Relaxed structures: Tl(0001) on Ti-ended Ti2AlN(0001) (211 MAX structure)

The metal film is strained to fit the substrate, and the learned potential PET-MAD placed it. DFT then relaxed the substrate's upper half and the film's two nearest planes, with the rest of the film rigid.

The strained film alone (36 Tl atoms), relaxed in r2SCAN+rVV10:
36
Lattice="-7.4273 -7.7187 0 2.971 -10.2916 0 0 0 33.0657" pbc="T T F"
Tl -5.536 -9.407 19.448
Tl -3.548 -16.299 19.456
Tl -1.112 -13.713 19.455
Tl -4.571 -12.861 19.453
Tl 1.382 -11.149 19.457
Tl -2.124 -10.279 19.457
Tl 0.388 -7.735 19.451
Tl -3.05 -6.873 19.468
Tl -0.585 -4.302 19.454
Tl -5.109 -14.888 22.108
Tl -2.632 -12.317 22.113
Tl -6.093 -11.445 22.11
Tl -0.164 -9.743 22.111
Tl -3.628 -8.881 22.129
Tl -7.088 -8.022 22.114
Tl -1.138 -6.311 22.111
Tl -4.603 -5.456 22.107
Tl -2.136 -2.883 22.109
Tl -3.645 -16.322 24.671
Tl -1.169 -13.749 24.671
Tl -4.635 -12.892 24.671
Tl 1.307 -11.177 24.671
Tl -2.159 -10.319 24.671
Tl -5.625 -9.461 24.671
Tl 0.317 -7.746 24.671
Tl -3.149 -6.888 24.671
Tl -0.674 -4.316 24.671
Tl -5.13 -14.893 27.429
Tl -2.654 -12.32 27.429
Tl -6.12 -11.463 27.429
Tl -0.178 -9.747 27.429
Tl -3.644 -8.89 27.429
Tl -7.111 -8.032 27.429
Tl -1.169 -6.317 27.429
Tl -4.635 -5.459 27.429
Tl -2.159 -2.886 27.429

The substrate's slab alone (26 Al, 26 N and 52 Ti atoms), relaxed in r2SCAN+rVV10:
104
Lattice="-7.4273 -7.7187 0 2.971 -10.2916 0 0 0 33.0657" pbc="T T F"
Al -4.456 -16.295 5.5
Al -2.971 -13.722 5.5
Al -4.456 -11.149 5.5
Al -1.485 -11.149 5.5
Al 1.486 -11.149 5.5
Al -5.942 -8.576 5.5
Al -2.971 -8.576 5.5
Al 0 -8.576 5.5
Al -4.456 -6.003 5.5
Al -1.485 -6.003 5.5
Al 1.486 -6.004 5.5
Al -2.971 -3.431 5.5
Al 0 -3.431 5.5
Ti -4.456 -14.58 7.725
Ti -1.485 -14.58 7.725
Ti -5.942 -12.007 7.725
Ti -2.971 -12.007 7.725
Ti 0 -12.007 7.725
Ti -4.456 -9.434 7.725
Ti -1.485 -9.434 7.725
Ti 1.486 -9.434 7.725
Ti -5.942 -6.861 7.725
Ti -2.971 -6.861 7.725
Ti 0 -6.861 7.725
Ti -1.485 -4.288 7.725
Ti 0 -1.715 7.725
N -2.971 -15.438 8.906
N -4.456 -12.865 8.906
N -1.485 -12.865 8.906
N -5.942 -10.292 8.906
N -2.971 -10.292 8.906
N 0 -10.292 8.906
N -4.456 -7.719 8.906
N -1.485 -7.719 8.906
N 1.486 -7.719 8.906
N -2.971 -5.146 8.906
N 0 -5.146 8.906
N -1.485 -2.573 8.906
N 0 0 8.906
Ti -4.456 -16.295 10.068
Ti -2.971 -13.722 10.068
Ti -4.456 -11.149 10.068
Ti -1.485 -11.149 10.068
Ti 1.485 -11.149 10.068
Ti -5.942 -8.576 10.068
Ti -2.971 -8.576 10.068
Ti 0 -8.576 10.068
Ti -4.456 -6.003 10.068
Ti -1.485 -6.003 10.068
Ti 1.485 -6.003 10.068
Ti -2.971 -3.43 10.068
Ti 0 -3.43 10.068
Al -4.456 -14.58 12.303
Al -1.485 -14.58 12.303
Al -5.942 -12.007 12.303
Al -2.971 -12.007 12.303
Al 0 -12.007 12.303
Al -4.456 -9.434 12.303
Al -1.485 -9.434 12.303
Al 1.485 -9.434 12.303
Al -5.942 -6.861 12.303
Al -2.971 -6.861 12.303
Al 0 -6.861 12.303
Al -1.485 -4.288 12.303
Al 0 -1.715 12.303
Ti -4.458 -16.296 14.547
Ti -2.973 -13.723 14.547
Ti -4.458 -11.151 14.547
Ti -1.487 -11.151 14.547
Ti 1.484 -11.151 14.547
Ti -5.944 -8.578 14.547
Ti -2.973 -8.578 14.547
Ti -0.002 -8.578 14.547
Ti -4.458 -6.005 14.547
Ti -1.487 -6.005 14.547
Ti 1.484 -6.005 14.547
Ti -2.973 -3.432 14.547
Ti -0.002 -3.432 14.547
N -2.973 -15.439 15.709
N -4.459 -12.866 15.709
N -1.488 -12.866 15.709
N -5.944 -10.293 15.709
N -2.973 -10.293 15.709
N -0.002 -10.293 15.709
N -4.459 -7.721 15.709
N -1.488 -7.721 15.709
N 1.483 -7.721 15.709
N -2.973 -5.148 15.709
N -0.002 -5.148 15.709
N -1.488 -2.575 15.709
N -0.002 -0.002 15.709
Ti -4.458 -14.582 16.838
Ti -1.487 -14.582 16.838
Ti -5.944 -12.009 16.838
Ti -2.973 -12.009 16.838
Ti -0.002 -12.009 16.838
Ti -4.458 -9.436 16.838
Ti -1.487 -9.436 16.838
Ti 1.484 -9.436 16.838
Ti -5.944 -6.863 16.838
Ti -2.973 -6.863 16.838
Ti -0.002 -6.863 16.838
Ti -1.487 -4.29 16.838
Ti -0.002 -1.717 16.838

The strained film alone (36 Tl atoms), relaxed in r2SCAN+rVV10:
36
Lattice="-7.4273 -7.7187 0 2.971 -10.2916 0 0 0 33.0657" pbc="T T F"
Tl -3.413 -16.302 19.47
Tl -0.938 -13.729 19.47
Tl -4.404 -12.871 19.47
Tl 1.538 -11.156 19.47
Tl -1.928 -10.298 19.47
Tl -5.394 -9.441 19.47
Tl 0.548 -7.726 19.47
Tl -2.918 -6.868 19.47
Tl -0.442 -4.295 19.47
Tl -4.896 -14.874 22.107
Tl -2.42 -12.301 22.107
Tl -5.886 -11.443 22.107
Tl 0.056 -9.728 22.107
Tl -3.41 -8.87 22.107
Tl -6.877 -8.013 22.107
Tl -0.935 -6.297 22.107
Tl -4.401 -5.44 22.107
Tl -1.925 -2.867 22.107
Tl -3.412 -16.302 24.654
Tl -0.936 -13.729 24.654
Tl -4.402 -12.871 24.654
Tl 1.54 -11.156 24.654
Tl -1.927 -10.298 24.654
Tl -5.393 -9.441 24.654
Tl 0.549 -7.726 24.654
Tl -2.917 -6.868 24.654
Tl -0.441 -4.295 24.654
Tl -4.898 -14.873 27.412
Tl -2.422 -12.3 27.412
Tl -5.888 -11.442 27.412
Tl 0.054 -9.727 27.412
Tl -3.412 -8.869 27.412
Tl -6.878 -8.011 27.412
Tl -0.936 -6.296 27.412
Tl -4.402 -5.439 27.412
Tl -1.927 -2.866 27.412
